Relaxed structures: Fm-3m YB12(110) on F-43m AlP(110)

1 cell of YB12(110) on 2 of AlP(110), with [1-10] along [001]; the film is strained by +3.2% and +3.2% in the plane and −0.6% along its normal. The learned potential PET-MAD placed the film on the substrate, for up to three pairs of terminations. DFT then relaxed up to 6 Å on each side of the interface, with the rest of the substrate held and the rest of the film rigid, and the same atoms of each slab alone.

The interface (20 Al, 48 B, 20 P and 4 Y atoms), relaxed in r2SCAN+rVV10:
92
Lattice="0 5.4636 0 -7.7267 0 0 0 0 43.2" pbc="T T F"
P -3.868 1.223 7.474
P -0.005 1.223 7.474
Al -5.799 2.326 8.081
Al -1.936 2.326 8.081
Al -3.864 0.003 9.496
Al -0.001 0.003 9.496
P -5.797 4.099 9.591
P -1.934 4.099 9.591
P -3.863 1.342 11.489
P 0 1.342 11.489
Al -5.794 2.717 11.528
Al -1.93 2.717 11.528
Al -3.863 0 13.436
Al 0 0 13.436
P -5.795 4.098 13.436
P -1.932 4.098 13.436
P -3.863 1.366 15.367
P 0 1.366 15.367
Al -5.795 2.732 15.367
Al -1.932 2.732 15.367
Al -3.863 0 17.299
Al 0 0 17.299
P -5.795 4.098 17.299
P -1.932 4.098 17.299
P -3.863 1.366 19.231
P 0 1.366 19.231
Al -5.795 2.732 19.231
Al -1.932 2.732 19.231
P -1.932 4.142 21.111
Al -7.693 0.006 21.172
Al -3.898 0.006 21.172
P -5.796 4.079 21.188
Al -1.933 2.585 22.859
P -7.68 1.367 23.105
P -3.913 1.367 23.105
Al -5.796 2.816 23.186
P -1.934 3.88 24.73
Al -3.584 5.459 25.029
Al -0.284 5.459 25.029
P -5.798 4.348 25.169
Y -5.798 1.59 26.538
B -1.934 3.42 26.611
B -1.934 5.242 26.783
B -3.402 0.687 27.105
B -0.467 0.687 27.105
B -3.276 2.431 27.236
B -0.593 2.431 27.236
B -5.798 4.137 27.162
B -1.935 1.236 27.989
B -6.938 5.19 28.019
B -4.657 5.19 28.02
B -7.055 3.293 28.059
B -4.54 3.293 28.058
Y -1.934 4.14 29.025
B -5.798 0.613 29.068
B -5.797 2.384 29.073
B -1.935 1.367 29.715
B -7.136 3.285 29.828
B -4.457 3.287 29.828
B -7.123 5.104 29.828
B -4.473 5.104 29.829
B -3.226 0.503 30.641
B -0.644 0.502 30.64
B -3.205 2.352 30.624
B -0.662 2.351 30.624
B -5.797 4.212 30.72
Y -5.798 1.423 31.555
B -1.932 3.253 31.556
B -1.936 5.054 31.554
B -3.21 0.514 32.441
B -0.658 0.514 32.438
B -3.299 2.349 32.412
B -0.57 2.35 32.414
B -5.798 4.217 32.443
B -1.936 1.584 33.208
B -7.069 3.219 33.294
B -4.526 3.22 33.292
B -7.177 5.043 33.285
B -4.413 5.04 33.287
Y -1.933 4.147 34.104
B -5.797 2.231 34.159
B -5.798 0.439 34.287
B -1.936 1.759 34.955
B -7.308 5.101 35.102
B -4.282 5.108 35.11
B -6.864 3.177 35.202
B -4.733 3.177 35.198
B -3.499 2.104 35.605
B -0.372 2.103 35.621
B -5.794 4.599 35.588
B -2.847 0.529 35.751
B -1.015 0.532 35.757

The strained slab of Fm-3m YB12(110) alone (48 B and 4 Y atoms), relaxed in r2SCAN+rVV10:
52
Lattice="0 5.4636 0 -7.7267 0 0 0 0 22.4" pbc="T T F"
Y -5.784 1.438 6.54
B -2.144 0.56 6.615
B -1.704 2.308 6.638
B -0.598 0.792 7.223
B -3.264 2.097 7.226
B -5.788 4.206 7.172
B -0.332 2.519 7.347
B -3.494 0.373 7.381
B -4.602 3.194 7.977
B -7.007 5.168 7.994
B -1.954 1.42 8.217
B -6.978 3.37 8.185
B -4.571 4.976 8.219
Y -1.923 4.173 8.838
B -5.823 0.563 9.058
B -5.758 2.322 9.064
B -4.441 3.312 9.824
B -7.15 5.058 9.837
B -1.934 1.445 9.878
B -7.065 3.228 9.942
B -4.52 5.133 9.961
B -0.647 0.487 10.702
B -3.255 0.553 10.738
B -0.609 2.349 10.712
B -3.227 2.413 10.681
B -5.8 4.191 10.796
Y -5.8 1.427 11.615
B -1.933 3.258 11.617
B -1.937 5.059 11.615
B -3.211 0.518 12.501
B -0.659 0.518 12.498
B -3.3 2.354 12.472
B -0.571 2.354 12.475
B -5.799 4.222 12.503
B -1.937 1.588 13.268
B -7.178 5.047 13.345
B -4.414 5.044 13.348
B -7.07 3.224 13.355
B -4.527 3.224 13.353
B -5.798 2.235 14.22
Y -1.934 4.151 14.164
B -5.799 0.444 14.347
B -1.937 1.763 15.015
B -7.309 5.105 15.163
B -4.283 5.112 15.171
B -6.865 3.181 15.262
B -4.734 3.181 15.259
B -5.795 4.604 15.648
B -3.5 2.109 15.666
B -0.373 2.107 15.681
B -2.848 0.533 15.812
B -1.016 0.537 15.818

The interface (20 Al, 48 B, 20 P and 4 Y atoms), relaxed in r2SCAN+rVV10:
92
Lattice="0 5.4636 0 -7.7267 0 0 0 0 43.2" pbc="T T F"
P -3.868 1.223 7.311
P -0.005 1.223 7.311
Al -5.799 2.326 7.918
Al -1.936 2.326 7.918
Al -3.864 0.003 9.333
Al -0.001 0.003 9.333
P -5.797 4.099 9.428
P -1.934 4.099 9.428
P -3.863 1.342 11.326
P 0 1.342 11.326
Al -5.794 2.717 11.365
Al -1.93 2.717 11.365
Al -3.863 0 13.273
Al 0 0 13.273
P -5.795 4.098 13.273
P -1.932 4.098 13.273
P -3.863 1.366 15.204
P 0 1.366 15.204
Al -5.795 2.732 15.204
Al -1.932 2.732 15.204
Al -3.863 0 17.136
Al 0 0 17.136
P -5.795 4.098 17.136
P -1.932 4.098 17.136
P -3.863 1.366 19.068
P 0 1.366 19.068
Al -5.795 2.732 19.068
Al -1.932 2.732 19.068
P -5.795 4.11 20.988
Al -3.852 5.455 20.989
Al -0.011 5.455 20.989
P -1.931 4.075 21.052
P -7.712 1.385 22.893
P -3.878 1.385 22.892
Al -5.795 2.756 22.922
Al -1.932 2.682 23.003
Al -3.853 0.056 24.816
Al -0.009 0.056 24.816
P -5.795 4.12 24.828
P -1.931 4.039 24.974
B -5.794 3.331 26.637
B -3.3 0.913 26.705
B -0.562 0.913 26.706
B -2.977 4.645 26.746
B -0.885 4.645 26.746
B -7.024 1.934 27.306
B -4.564 1.933 27.306
B -7.274 3.723 27.48
B -4.314 3.723 27.481
B -1.931 0.302 27.576
B -5.794 0.95 28.138
B -5.794 4.611 28.057
Y -1.931 2.712 28.311
B -7.006 1.902 29.187
B -4.582 1.902 29.186
B -7.079 3.744 29.224
B -4.511 3.744 29.225
B -1.931 0.205 29.286
B -3.329 1.029 30.054
B -0.533 1.028 30.055
B -5.794 2.873 30.108
B -3.28 4.668 30.075
B -0.583 4.668 30.073
B -1.931 1.878 30.814
B -1.931 3.741 30.848
Y -5.794 0.088 30.898
B -3.225 0.988 31.84
B -0.637 0.989 31.842
B -5.794 2.808 31.823
B -3.228 4.626 31.839
B -0.634 4.626 31.838
B -1.932 0.069 32.719
B -7.139 1.902 32.669
B -4.449 1.901 32.667
B -7.136 3.72 32.668
B -4.451 3.719 32.669
B -5.794 0.974 33.439
Y -1.932 2.806 33.419
B -5.796 4.652 33.443
B -1.927 0.06 34.477
B -7.015 1.874 34.487
B -4.571 1.875 34.484
B -7.006 3.751 34.493
B -4.584 3.753 34.492
B -3.321 0.96 35.322
B -0.535 0.958 35.332
B -5.794 2.803 35.303
B -3.332 4.674 35.323
B -0.527 4.672 35.329
B -1.933 3.795 35.741
B -1.929 1.843 35.754
Y -5.798 0.088 35.969

The strained slab of Fm-3m YB12(110) alone (48 B and 4 Y atoms), relaxed in r2SCAN+rVV10:
52
Lattice="0 5.4636 0 -7.7267 0 0 0 0 22.4" pbc="T T F"
B -2.844 1.047 6.561
B -1.016 1.047 6.561
B -3.394 4.935 6.678
B -0.465 4.936 6.679
B -5.793 2.53 6.797
B -7.327 1.955 7.235
B -4.26 1.955 7.233
B -7.021 3.818 7.157
B -4.565 3.819 7.157
B -1.93 5.316 7.479
B -5.793 1.107 7.891
B -5.793 4.792 8.021
Y -1.93 2.934 8.159
B -7.121 2 9.043
B -4.464 2.001 9.042
B -6.996 3.842 9.053
B -4.591 3.843 9.054
B -1.93 5.412 9.173
B -3.239 1.063 9.908
B -0.621 1.062 9.909
B -5.793 2.819 9.933
B -3.349 4.704 9.935
B -0.511 4.704 9.934
B -1.93 1.996 10.71
B -1.93 3.851 10.667
Y -5.793 0.189 10.754
B -3.224 1.08 11.696
B -0.636 1.08 11.697
B -5.793 2.899 11.679
B -3.227 4.717 11.695
B -0.633 4.718 11.693
B -7.138 1.993 12.525
B -4.448 1.992 12.523
B -7.135 3.811 12.524
B -4.45 3.81 12.525
B -1.931 0.16 12.575
B -5.793 1.065 13.295
Y -1.931 2.897 13.274
B -5.795 4.743 13.299
B -1.926 0.151 14.333
B -7.014 1.966 14.343
B -4.57 1.966 14.34
B -7.005 3.842 14.349
B -4.583 3.844 14.347
B -0.534 1.049 15.188
B -3.32 1.052 15.178
B -5.793 2.894 15.159
B -3.331 4.765 15.179
B -0.526 4.763 15.185
B -1.928 1.934 15.61
B -1.932 3.886 15.596
Y -5.797 0.179 15.825

The interface (20 Al, 48 B, 20 P and 4 Y atoms), relaxed in r2SCAN+rVV10:
92
Lattice="0 5.4636 0 -7.7267 0 0 0 0 43.2" pbc="T T F"
P -3.868 1.223 7.189
P -0.005 1.223 7.189
Al -5.799 2.326 7.797
Al -1.936 2.326 7.797
Al -3.864 0.003 9.212
Al -0.001 0.003 9.212
P -5.797 4.099 9.306
P -1.934 4.099 9.306
P -3.863 1.342 11.205
P 0 1.342 11.205
Al -5.794 2.717 11.244
Al -1.93 2.717 11.244
Al -3.863 0 13.151
Al 0 0 13.151
P -5.795 4.098 13.151
P -1.932 4.098 13.151
P -3.863 1.366 15.083
P 0 1.366 15.083
Al -5.795 2.732 15.083
Al -1.932 2.732 15.083
Al -3.863 0 17.015
Al 0 0 17.015
P -5.795 4.098 17.015
P -1.932 4.098 17.015
P -3.863 1.366 18.946
P 0 1.366 18.946
Al -5.795 2.732 18.946
Al -1.932 2.732 18.946
P -1.902 4.11 20.846
Al -3.876 5.405 20.8
Al -7.704 0.026 20.937
P -5.815 4.078 20.929
P -3.896 1.476 22.581
Al -1.857 2.704 22.73
P -7.704 1.32 22.954
Al -5.858 2.805 22.968
Al -4.039 5.446 24.288
P -1.983 4.096 24.622
P -6.811 3.907 24.941
B -3.887 3.577 25.194
Al -7.301 0.68 25.324
B -3.863 1.955 25.443
B -5.126 4.56 25.904
B -5.062 0.909 25.988
B -2.53 2.826 25.983
B -6.335 3.568 26.82
Y -2.48 0.06 26.935
B -6.239 1.788 26.931
B -7.699 0.866 27.579
B -2.385 2.873 27.68
B -7.54 4.578 27.714
B -4.989 4.609 27.725
B -4.853 0.952 27.758
B -1.172 1.833 28.487
B -6.26 0.187 28.553
B -3.637 1.881 28.578
B -3.735 3.715 28.562
B -1.06 3.679 28.569
Y -6.269 2.778 29.382
B -2.405 4.609 29.436
B -2.388 0.954 29.483
B -6.261 0.136 30.282
B -1.086 1.913 30.293
B -3.713 3.711 30.334
B -3.683 1.882 30.364
B -1.108 3.731 30.35
B -7.571 1.012 31.123
B -4.923 0.99 31.207
B -2.415 2.817 31.215
B -4.934 4.635 31.187
B -7.597 4.659 31.186
Y -2.405 0.085 32.016
B -6.263 1.925 31.966
B -6.262 3.708 31.973
B -7.513 0.967 32.879
B -5.069 1.059 33.025
B -2.386 2.796 32.958
B -7.471 4.577 32.965
B -5.052 4.641 32.998
B -1.015 1.876 33.668
B -3.817 1.998 33.841
B -0.995 3.63 33.806
B -3.786 3.732 33.812
B -6.287 0.099 33.889
B -2.431 1.128 34.369
B -2.445 4.662 34.44
Y -6.342 2.87 34.675
B -1.228 2.226 35.399
B -6.662 0.138 35.542
B -1.432 3.856 35.607
B -0.147 1.117 35.891
B -0.281 4.904 36.045

The strained slab of Fm-3m YB12(110) alone (48 B and 4 Y atoms), relaxed in r2SCAN+rVV10:
52
Lattice="0 5.4636 0 -7.7267 0 0 0 0 24" pbc="T T F"
B -3.782 1.85 6.733
B -4.923 0.748 7.175
B -5.123 2.745 7.16
B -3.468 3.3 7.24
B -4.897 4.489 7.245
Y -2.431 0.066 8.017
B -6.23 3.672 8.021
B -6.233 1.686 8.089
B -7.608 0.918 8.775
B -7.502 4.575 8.842
B -2.562 3.012 8.897
B -4.85 0.884 9.01
B -5.011 4.59 9.093
B -1.208 1.849 9.624
B -1.07 3.702 9.704
B -6.281 0.152 9.829
B -3.638 1.845 9.781
B -3.825 3.677 9.922
B -2.387 0.937 10.644
Y -6.31 2.769 10.614
B -2.403 4.58 10.596
B -6.261 0.119 11.531
B -1.107 1.903 11.484
B -1.112 3.719 11.54
B -3.676 1.888 11.567
B -3.681 3.725 11.628
B -7.569 1.01 12.353
B -4.921 0.987 12.438
B -2.413 2.814 12.445
B -4.932 4.632 12.418
B -7.595 4.656 12.416
Y -2.404 0.082 13.247
B -6.261 1.922 13.197
B -6.26 3.705 13.203
B -7.512 0.964 14.11
B -2.384 2.794 14.188
B -7.469 4.575 14.196
B -5.051 4.638 14.228
B -5.067 1.056 14.255
B -1.014 1.873 14.898
B -0.993 3.627 15.036
B -3.784 3.729 15.043
B -6.285 0.096 15.119
B -3.816 1.995 15.072
B -2.429 1.125 15.599
B -2.443 4.659 15.67
Y -6.341 2.867 15.905
B -1.227 2.223 16.629
B -6.661 0.135 16.773
B -1.43 3.853 16.837
B -0.145 1.114 17.122
B -0.28 4.902 17.275
